Relaxed structures: amorphous Sb36Ge22P11S31

A learned potential made each cell by melting and quenching, and DFT then relaxed it at 0 K.

A cell of the glass, with its volume free (Ge21P11S30Sb35), relaxed in r2SCAN+rVV10:
97
Lattice="13.7479 0 0 0 13.7479 0 0 0 13.7479" pbc="T T T"
P 9.956 1.153 0.312
Sb 13.729 11.211 0.432
Ge 13.251 0.18 0.481
Sb 0.834 7.913 0.737
Ge 7.017 2.827 1.033
Ge 0.014 5.332 1.015
Ge 7.203 12.16 1.072
Ge 9.583 3.334 1.287
S 1.974 4.231 1.422
Sb 4.666 7.384 1.634
Ge 6.175 0.595 1.713
Sb 9.744 11.929 1.831
S 4.002 13.723 1.79
S 5.679 4.101 2.466
Ge 11.933 4.365 2.512
P 2.741 10.651 2.559
Sb 13.355 1.704 2.66
Sb 12.062 8.566 2.688
S 6.314 10.854 2.723
Sb 9.24 9.175 2.752
P 12.947 11.034 2.947
Sb 3.042 5.509 3.221
P 1.487 7.61 3.196
P 10.102 5.793 3.409
P 3.361 8.731 3.421
P 8.999 3.965 3.698
Sb 4.51 12.212 3.692
S 6.649 0.805 3.93
P 1.151 11.088 4.019
S 6.875 6.979 4.249
Ge 11.389 0.93 4.272
Ge 6.839 4.68 4.29
Sb 9.41 12.895 4.464
Sb 1.472 13.626 4.523
P 13.024 4.801 4.728
Ge 4.721 2.046 4.782
S 0.926 3.819 5.201
S 9.019 9.423 5.173
Sb 12.623 7.431 5.329
Ge 10.111 2.7 5.416
P 10.29 6.276 5.563
Sb 11.02 10.837 5.667
S 5.673 10.177 5.981
S 6.066 3.607 6.052
Sb 1.558 9.39 6.135
Sb 12.868 13.456 6.109
P 11.401 4.482 6.197
Ge 6.15 7.956 6.173
S 4.289 6.778 6.392
S 4.515 0.872 6.918
Ge 2.895 13.037 6.924
Ge 3.747 10.615 7.167
Sb 7.683 13.256 7.197
Sb 8.789 2.073 7.642
Sb 13.598 1.746 7.922
S 1.522 6.651 7.887
S 7.46 8.068 7.942
Sb 9.684 11.341 8.182
Sb 0.115 10.695 8.329
Sb 3.331 3.662 8.524
Ge 3.625 7.187 8.486
Ge 7.917 5.889 8.624
Ge 12.169 4.71 8.759
Sb 11.439 8.616 8.813
Ge 11.103 1.413 8.936
S 10.383 6.275 8.951
Sb 1.424 13.24 9.261
Sb 4.117 9.512 9.641
Ge 5.053 0.033 9.666
S 7.371 13.716 9.708
S 5.128 2.472 9.826
S 4.332 5.534 9.825
Sb 0.311 6.892 10
Sb 11.433 12.69 9.973
S 1.506 3.215 10.12
S 11.15 3.245 10.283
Sb 7.555 10.609 10.44
Sb 1.384 9.558 10.629
S 7.404 6.48 10.878
Ge 8.52 8.35 11.534
Sb 8.34 3.85 11.578
Sb 11.216 7.928 11.622
Sb 1.854 5.036 11.82
Sb 9.5 12.125 11.991
Ge 4.201 2.554 12.051
S 4.847 0.193 12.192
Sb 2.561 12.851 12.227
S 8.49 1.438 12.626
S 13.347 4.481 12.737
S 11.681 1.2 12.896
S 6.085 3.843 12.93
Sb 6.075 10.557 12.989
S 1.295 1.01 13.062
S 9.556 4.928 13.403
Sb 11.134 10.13 13.372
S 3.118 7.704 13.487
S 7.591 8.664 13.587

A cell of the glass, with its volume free (Ge23P11S32Sb37), relaxed in r2SCAN+rVV10:
103
Lattice="14.1631 0 0 0 14.1631 0 0 0 14.1631" pbc="T T T"
Sb 7.067 0.632 0.328
Sb 9.684 1.878 0.322
Sb 14.02 5.102 0.373
S 12.662 9.581 0.629
S 5.216 11.786 0.844
S 9.264 12.254 0.871
S 3.216 0.325 0.967
Sb 5.182 9.342 1.036
Sb 7.645 5.949 1.179
Sb 2.427 2.638 1.26
S 4.629 3.809 1.378
Sb 11.664 12.576 1.511
S 1.979 7.299 1.576
P 1.726 9.427 1.63
S 12.207 5.87 1.891
Sb 9.527 7.932 2.106
S 13.13 2.613 2.438
P 13.843 9.903 2.36
Ge 7.339 9.409 2.638
Ge 8.479 11.523 2.86
Sb 7.594 1.064 3.15
P 10.755 0.13 3.327
S 0.168 13.573 3.333
Sb 5.161 6.697 3.425
Ge 12.273 4.34 3.607
S 1.868 4.687 3.599
Ge 1.506 6.917 3.761
S 10.031 4.035 3.927
Ge 12.829 1.021 3.977
Sb 13.221 8.035 4.022
P 10.571 11.016 3.989
S 7.135 12.946 3.988
S 3.388 1.296 4.065
Ge 5.472 1.975 4.603
Sb 9.601 7.325 5.012
Sb 3.438 8.261 5.12
Sb 6.809 8.414 5.05
P 10.455 12.93 5.081
Ge 14.133 12.324 5.226
Sb 5.737 4.591 5.27
Sb 9.794 2.236 5.645
Ge 1.432 3.998 5.726
P 10.064 9.785 5.725
S 3.693 12.383 5.671
Ge 2.181 1.572 5.952
Sb 0.288 9.751 5.966
Sb 13.122 4.911 6.141
P 12.26 13.22 6.275
Sb 12.582 2.061 6.519
Ge 1.793 13.307 6.492
S 5.943 1.299 6.734
Ge 3.512 4.834 6.768
Ge 12.032 9.817 7.098
S 3.409 7.015 7.242
Sb 8.113 10.9 7.166
Sb 7.391 5.793 7.493
Ge 3.923 1.702 7.7
Sb 3.743 10.98 7.717
S 11.841 7.843 8.086
Sb 8.647 3.197 8.173
Sb 12.138 12.067 8.548
S 8.062 8.95 8.647
Sb 9.428 13.039 8.649
S 3.835 3.705 8.694
P 1.848 12.479 8.684
Sb 5.938 12.605 8.821
S 10.612 4.563 8.866
S 0.119 5.143 9.255
S 5.823 6.084 9.371
Sb 3.595 14.09 9.667
Sb 10.281 8.605 9.899
Sb 13.153 3.115 9.956
S 1.805 8.269 10.055
S 0.897 1.409 10.181
Ge 9.564 5.991 10.299
Sb 4.117 8.767 10.787
Sb 1.899 5.95 10.976
S 7.338 2.176 11.126
Ge 7.19 5.954 11.112
Sb 6.701 11.279 11.25
Sb 9.414 12.295 11.449
S 12.557 7.963 11.699
Sb 10.16 0.953 11.808
S 3.141 10.766 12.047
S 13.658 12.625 12.005
Ge 0.908 0.224 12.116
P 3.995 2.255 12.119
P 7.075 3.82 12.272
P 10.52 5.386 12.36
S 4.136 7.067 12.478
Sb 12.292 3.525 12.766
Ge 0.195 7.055 12.764
Ge 4.742 12.188 12.824
Ge 3.333 0.123 12.9
S 9.305 8.903 12.861
S 2.335 3.224 12.967
Sb 7.023 7.895 13.158
Ge 12.192 13.896 13.26
Sb 0.624 9.632 13.377
Ge 11.089 7.494 13.541
Ge 8.926 4.287 13.661
S 13.889 1.226 13.758
Ge 5.594 2.753 13.808

A cell of the glass, with its volume free (Ge21P11S30Sb35), relaxed in r2SCAN+rVV10:
97
Lattice="13.7407 0 0 0 13.7407 0 0 0 13.7407" pbc="T T T"
Sb 4.582 6.965 0.096
S 0.846 5.689 0.425
S 12.639 12.737 0.607
S 4.404 11.837 0.718
Ge 1.2 9.728 0.874
Sb 8.835 11.233 1.015
Sb 9.82 1.612 1.145
Sb 7.258 7 1.291
Sb 3.44 2.941 1.635
Ge 6.171 3.024 1.716
Ge 12.857 10.776 1.703
Ge 1.401 7.413 1.771
Ge 11.548 5.772 1.881
Sb 7.333 0.575 2.152
Sb 10.657 9.366 2.18
S 3.522 6.928 2.373
Sb 2.657 11.343 2.391
Sb 11.931 0.226 2.636
Sb 6.65 10.255 2.679
Ge 9.592 4.339 2.814
P 7.162 4.906 2.804
S 3.598 0.836 2.992
P 9.836 6.648 3.331
P 13.259 5.057 3.427
S 10.156 12.424 3.394
S 0.121 7.093 3.662
S 3.268 4.111 3.811
S 13.416 11.486 3.824
S 8.537 1.189 4.299
S 6.44 5.874 4.38
Sb 3.95 9.552 4.354
Ge 6.149 12.509 4.352
Ge 2.828 2.122 4.66
P 10.758 3.304 4.688
S 0.616 2.01 4.932
P 7.383 2.859 4.929
Sb 8.242 9.469 4.991
Ge 11.39 11.144 4.991
P 12.03 5.029 5.28
P 10.681 6.76 5.318
S 1.713 9.315 5.461
S 4.349 11.702 5.542
S 7.929 11.827 6.015
P 9.127 3.674 6.128
Sb 0.512 13.69 6.337
S 6.504 8.492 6.412
S 2.778 5.78 6.497
Sb 11.394 13.512 6.485
Sb 6.202 1.241 6.58
P 9.11 5.852 6.573
S 3.788 1.86 6.688
Ge 2.034 7.812 7.047
Ge 13.074 4.94 7.615
S 13.536 7.43 7.577
Sb 10.206 9.478 7.83
Sb 6.353 11.611 7.978
Sb 6.337 5.262 8.324
Sb 9.757 2.552 8.439
Ge 3.628 5.046 8.477
Ge 1.097 1.184 8.615
S 3.271 8.789 8.649
Sb 10.503 5.393 8.728
Sb 7.444 9.016 8.678
P 13.668 10.956 8.76
Sb 11.27 11.96 8.937
Sb 6.915 2.549 9.133
Sb 2.772 12.898 9.219
Ge 2.697 2.927 9.43
S 7.991 12.883 9.384
Ge 13.216 8.775 9.474
P 10.974 8.385 10.017
S 13.146 1.357 10.138
Sb 3.269 6.96 10.296
Sb 4.121 1.072 10.915
S 1.545 4.035 11.042
Sb 6.376 6.481 11.015
S 5.077 11.558 11.063
Sb 0.729 11.993 11.054
Ge 1.02 8.053 11.23
Ge 7.235 12.048 11.348
S 9.907 2.558 11.37
S 12.269 5.163 11.432
Sb 11.002 10.278 11.813
Ge 0.633 2.159 11.859
Sb 8.21 9.742 12.224
Ge 2.069 10.009 12.297
Sb 9.873 0.286 12.358
Sb 4.846 4.375 12.435
S 7.399 0.157 12.615
S 2.306 0.882 12.644
Ge 13.267 6.76 12.663
Sb 8.673 5.742 12.863
Ge 4.605 10.112 12.882
Sb 11.153 3.832 13.228
S 6.974 3.453 13.334
Sb 10.951 7.887 13.47
S 13.161 2.322 13.687

A cell of the glass, with its volume free (Ge23P11S32Sb37), relaxed in r2SCAN+rVV10:
103
Lattice="14.0886 0 0 0 14.0886 0 0 0 14.0886" pbc="T T T"
S 6.912 1.362 0.218
S 4.102 8.759 0.206
P 0.443 2.134 0.304
S 10.046 13.862 0.421
P 13.767 0.173 0.964
S 11.396 2.993 1.061
Sb 2.464 11.672 1.084
Ge 2.13 9.026 1.269
Sb 6.64 12.011 1.314
S 1.177 5.547 1.442
S 9.997 10.621 1.368
Sb 4.843 1.797 1.483
Ge 11.589 0.812 1.641
Ge 8.157 0.135 1.679
S 11.422 7.226 1.821
S 7.686 7.888 1.835
Ge 9.792 8.645 2.309
Sb 12.5 11.136 2.519
P 0.88 0.106 2.785
Ge 1.115 7.341 2.757
Sb 4.56 13.269 2.76
Ge 12.987 8.489 2.907
Sb 5.944 9.569 2.927
P 0.954 12.037 3.078
Sb 2.125 4.1 3.361
S 5.025 6.694 3.639
Sb 6.105 3.213 3.676
S 11.357 0.285 3.78
Sb 8.256 1.378 4.098
Sb 10.18 3.51 4.265
Sb 13.508 3.48 4.271
Ge 13.483 0.803 4.464
S 9.751 8.964 4.534
P 3.5 9.428 4.913
S 8.546 5.108 5.062
Ge 11.881 8.318 5.106
Sb 1.546 6.264 5.155
P 3.915 7.221 5.227
Ge 5.655 13.429 5.189
Ge 1.759 12.071 5.338
S 1.48 9.764 5.487
Sb 6.9 9.643 5.743
Sb 8.049 12.294 5.764
S 11.886 6.215 5.862
Sb 2.697 2.412 5.991
Sb 5.489 1.831 6.137
P 3.951 12.309 6.434
Sb 13.693 13.212 6.584
Ge 9.686 6.387 6.663
P 4.547 10.2 6.692
Ge 10.748 2.632 6.815
S 12.396 9.738 6.775
Ge 13.323 3.18 6.971
S 6.59 6.133 7.306
S 10.216 0.614 7.387
Sb 10.275 10.806 7.481
Ge 4.397 6.702 7.687
Sb 0.943 1.23 7.97
Sb 3.257 4.22 8.142
P 9.623 4.329 8.139
Sb 0.428 5.178 8.347
Sb 7.396 13.357 8.494
Sb 2.348 8.938 8.621
Ge 7.261 4.557 8.744
Sb 3.636 13.494 8.788
Sb 8.987 8.618 8.922
Sb 1.48 11.666 9.333
Ge 11.464 12.507 9.254
Sb 5.499 2.543 9.388
S 6.161 11.329 9.401
S 12.749 7.258 9.583
S 12.254 2.432 10.027
Ge 10.398 3.716 10.287
Ge 11.155 8.606 10.441
P 4.192 9.063 10.372
Ge 7.983 10.479 10.599
S 12.273 10.612 10.556
Ge 13.997 4.087 10.731
S 7.63 5.733 10.658
Sb 0.506 8.362 10.848
Sb 9.201 12.831 10.811
S 1.81 2.849 11.044
Sb 4.086 6.597 10.992
S 8.818 2.274 11.052
Sb 4.845 12.913 11.475
S 13.861 13.914 11.549
S 1.7 6.328 11.617
S 5.301 3.209 11.782
Sb 2.885 10.807 11.77
Ge 11.82 0.92 11.883
S 10.746 5.219 11.877
Ge 1.32 1.178 12.419
Sb 7.563 3.929 12.395
S 6.908 9.792 12.551
S 10.877 8.402 12.673
Ge 12.9 5.103 12.795
Sb 10.951 10.859 12.865
S 3.175 0.153 13.044
Sb 7.526 7.559 13.316
P 12.637 2.762 13.466
Sb 4.818 6.47 13.849
S 0.34 8.681 13.968
Sb 13.759 11.093 13.984

A cell of the glass, with its volume free (Ge21P11S30Sb35), relaxed in r2SCAN+rVV10:
97
Lattice="13.722 0 0 0 13.722 0 0 0 13.722" pbc="T T T"
S 10.763 6.495 0.294
S 12.166 11.856 0.471
Ge 1.79 3.089 0.607
Sb 0.97 0.591 0.811
Sb 6.967 10.367 1.118
Ge 12.022 4.952 1.405
Sb 8.563 6.225 1.358
S 2.905 10.078 1.383
Sb 10.443 2.747 1.623
Sb 4.86 4.101 1.799
Ge 8.552 12.377 1.782
S 5.173 1.632 2.189
Sb 4.342 8.203 2.184
Ge 10.868 11.685 2.292
Ge 12.675 1.461 2.384
Ge 7.443 2.123 2.479
S 2.567 3.937 2.56
Sb 4.92 11.841 2.666
Sb 0.898 9.937 2.904
Sb 8.151 8.588 3.032
Sb 1.538 7.138 3.108
Sb 11.036 9.255 3.384
S 12.235 13.13 3.501
P 8.159 0.116 3.596
Sb 12.402 6.403 3.74
S 13.5 2.662 4.013
Sb 5.798 5.696 4.066
P 4.499 9.842 4.224
Sb 2.361 13.407 4.153
Sb 10.137 3.929 4.284
P 6.256 13.172 4.464
Sb 7.329 3.438 4.937
Sb 4.629 1.496 5.008
Sb 2.304 10.696 5.344
P 10.53 1.844 5.711
Ge 11.765 13.311 5.831
Sb 2.129 7.337 5.968
Ge 10.716 9.893 6.042
Sb 0.517 0.848 6.089
S 7.499 8.014 6.121
Ge 5.913 9.598 6.1
S 12.826 11.023 6.122
P 8.634 0.893 6.248
Ge 6.855 11.845 6.328
Sb 13.511 5.658 6.385
Sb 1.814 3.375 6.454
Sb 4.313 5.421 6.498
Ge 9.314 12.218 6.544
Ge 11.698 7.841 7.342
S 5.106 1.44 7.468
P 10.571 3.117 7.55
Ge 6.48 3.259 7.803
P 8.68 2.018 8.13
S 9.91 6.664 8.116
Sb 6.419 6.784 8.064
S 1.272 13.255 8.103
Ge 13.467 11.643 8.295
Sb 4.672 9.037 8.427
S 12.307 2.437 8.473
P 6.228 12.504 8.536
S 1.812 3.462 8.9
S 4.142 12.501 9.093
S 11.809 12.914 9.133
Ge 13.416 4.419 9.247
Sb 0.798 9.36 9.238
Sb 9.579 11.798 9.192
P 6.725 10.478 9.25
S 12.154 8.744 9.425
Ge 8.658 0.563 9.968
P 8.756 4.37 10.311
S 4.996 4.961 10.266
S 1.852 6.695 10.429
Sb 10.567 6.171 10.476
S 6.646 1.174 10.808
Sb 3.005 1.441 11.098
Ge 4.179 7.05 11.143
S 10.304 1.495 11.249
Sb 8.828 8.417 11.153
Ge 4.393 11.806 11.231
S 6.48 10.919 11.297
Ge 6.819 4.898 11.572
S 13.134 3.432 11.673
S 3.308 9.91 11.701
Sb 0.161 1.002 11.771
Sb 0.918 10.462 11.923
P 9.466 3.222 12.075
Sb 10.47 11.934 12.394
Ge 1.343 6.686 12.588
S 3.401 3.229 12.74
S 3.798 13.326 12.702
Sb 7.084 2.511 12.839
Sb 6.905 7.226 12.906
S 9.866 9.636 13.066
S 0.12 8.493 13.154
S 3.42 6.639 13.433
Ge 0.146 4.666 13.457
S 8.853 13.419 13.54

A cell of the glass, with its volume free (Ge23P11S32Sb37), relaxed in r2SCAN+rVV10:
103
Lattice="14.0266 0 0 0 14.0266 0 0 0 14.0266" pbc="T T T"
S 3.168 0.293 0.018
S 11.973 1.436 0.205
Ge 7.55 4.719 0.241
Ge 1.135 10.537 0.345
P 0.052 12.752 0.343
S 3.335 10.447 0.45
Sb 11.636 11.929 0.402
Sb 8.939 0.937 0.517
Ge 13.864 6.921 0.508
P 6.432 1.664 0.984
Sb 6.811 8.941 1.039
Ge 0.07 1.089 1.092
S 9.368 5.729 1.112
S 12.96 4.946 1.212
Sb 3.031 4.491 1.407
Sb 8.112 11.474 1.444
Ge 4.556 0.439 1.785
P 6.266 3.677 1.937
S 10.845 8.494 2.075
Ge 8.772 7.627 2.185
Sb 13.986 9.013 2.299
Sb 10.621 10.809 2.847
Sb 0.525 4.131 2.884
P 4.642 12.393 2.887
Sb 9.812 3.671 3.138
S 3.738 1.872 3.317
Sb 5.133 9.037 3.43
Sb 2.053 7.483 3.507
S 2.649 12.482 3.562
Sb 13.665 1.451 3.805
P 7.348 3.649 3.831
P 7.718 0.31 3.979
Sb 10.331 0.041 4.054
S 5.118 6.684 4.317
Ge 2.157 0.599 4.351
S 10.369 5.722 4.523
P 8.889 7.18 4.48
Sb 13.841 6.145 4.739
Ge 6.101 12.783 4.744
Ge 7.082 5.783 4.892
S 13.541 12.244 4.951
S 10.405 2.251 5.157
Sb 7.056 10.315 5.268
Sb 2.683 9.71 5.602
Sb 3.325 3.674 6.112
Sb 10.336 10.435 6.228
P 5.187 0.262 6.294
Sb 7.486 1.497 6.276
Ge 0.303 10.672 6.393
Sb 11.703 13.006 6.481
Sb 13.475 2.189 6.662
Sb 12.571 8.66 6.7
Sb 2.155 1.153 6.97
Sb 0.875 4.849 7.06
S 7.227 5.243 7.086
Sb 2.566 7.389 7.289
S 8.663 13.57 7.325
P 6.002 9.624 7.521
Ge 4.213 11.205 7.573
Sb 11.039 5.193 7.741
Sb 8.741 7.105 7.874
P 5.029 13.393 8.278
Ge 4.155 3.846 8.641
S 9.751 10.278 8.643
Sb 0.213 11.82 8.83
Ge 7.24 12.949 8.921
S 10.077 3.278 9.023
Ge 7.543 10.555 9.027
S 5.988 2.637 9.129
Sb 12.842 9.346 9.493
Ge 2.665 10.808 9.522
Sb 4.426 6.373 9.584
Sb 1.497 8.356 9.742
S 2.663 2.596 9.787
S 12.394 5.718 9.763
Ge 4.546 1.164 10.33
Ge 11.555 3.816 10.62
S 7.401 0.187 10.74
S 13.332 2.394 10.802
Sb 8.786 7.135 10.79
S 10.718 0.089 10.94
Sb 1.973 5.784 11.026
Sb 6.663 5.283 11.149
Ge 7.374 9.446 11.233
S 3.021 12.155 11.306
S 5.144 9.199 11.605
S 10.561 9.987 11.743
Ge 12.427 0.829 12.129
Ge 8.93 13.424 12.211
S 0.079 13.303 12.325
Sb 8.375 3.022 12.352
S 0.315 9.905 12.37
S 10.708 4.195 12.583
Ge 4.491 11.112 12.62
S 4.473 3.504 12.827
Ge 8.696 10.993 12.785
P 5.823 1.961 12.914
S 12.17 7.339 13.105
Ge 12.204 9.585 13.187
S 6.222 6.295 13.376
S 6.082 12.321 13.438
Sb 2.103 2.489 13.559
Sb 2.419 6.767 13.739
